Relaxed surfaces of SbZnClO2 (Cmcm)

Miller indices refer to the conventional cell with roughly a = 5.3 Å, b = 15.3 Å, c = 5.2 Å. A slab's termination, or an adsorbate's site, needn't be the most stable one. Unless it was free, the lattice is the bulk crystal's, which may come from another functional.

A (010) slab (4 Cl, 8 O, 4 Sb and 4 Zn atoms), relaxed in r2SCAN+rVV10:
20
Lattice="5.1884 0 0 0 5.2701 0 0 0 28.0887" pbc="T T F"
Cl 1.297 0 7.133
Sb 3.891 2.635 9.1
Zn 1.297 0 9.274
O 2.595 1.382 10.169
O 5.187 1.382 10.169
O 2.595 3.889 10.169
O 5.187 3.889 10.169
Zn 3.891 0 11.051
Sb 1.297 2.635 11.243
Cl 3.891 0 13.201
Cl 1.297 2.635 14.888
Sb 3.891 0 16.846
Zn 1.297 2.635 17.037
O 0.001 1.253 17.92
O 2.593 1.253 17.92
O 0.001 4.017 17.92
O 2.593 4.017 17.92
Zn 3.891 2.635 18.815
Sb 1.297 0 18.989
Cl 3.891 2.635 20.956

A (010) slab (6 Cl, 12 O, 6 Sb and 6 Zn atoms), relaxed in r2SCAN+rVV10 with the first 12 atoms held:
30
Lattice="5.1884 0 0 0 5.2701 0 0 0 35.8334" pbc="T T F"
Cl 3.891 0 13.204
Cl 1.297 2.635 14.885
Sb 3.891 0 16.842
Zn 1.297 2.635 17.034
O 0 1.254 17.917
O 2.594 1.254 17.917
O 0 4.016 17.917
O 2.594 4.016 17.917
Zn 3.891 2.635 18.799
Sb 1.297 0 18.991
Cl 3.891 2.635 20.949
Cl 1.297 0 22.629
Cl 1.297 0 7.135
Sb 3.891 2.635 9.102
Zn 1.297 0 9.276
O 2.595 1.382 10.171
O 5.187 1.382 10.171
O 2.595 3.888 10.171
O 5.187 3.888 10.171
Zn 3.891 0 11.053
Sb 1.297 2.635 11.246
Sb 3.891 2.635 24.587
Zn 1.297 0 24.78
O 0.001 1.382 25.662
O 2.593 1.382 25.662
O 0.001 3.888 25.662
O 2.593 3.888 25.662
Zn 3.891 0 26.557
Sb 1.297 2.635 26.732
Cl 3.891 0 28.698
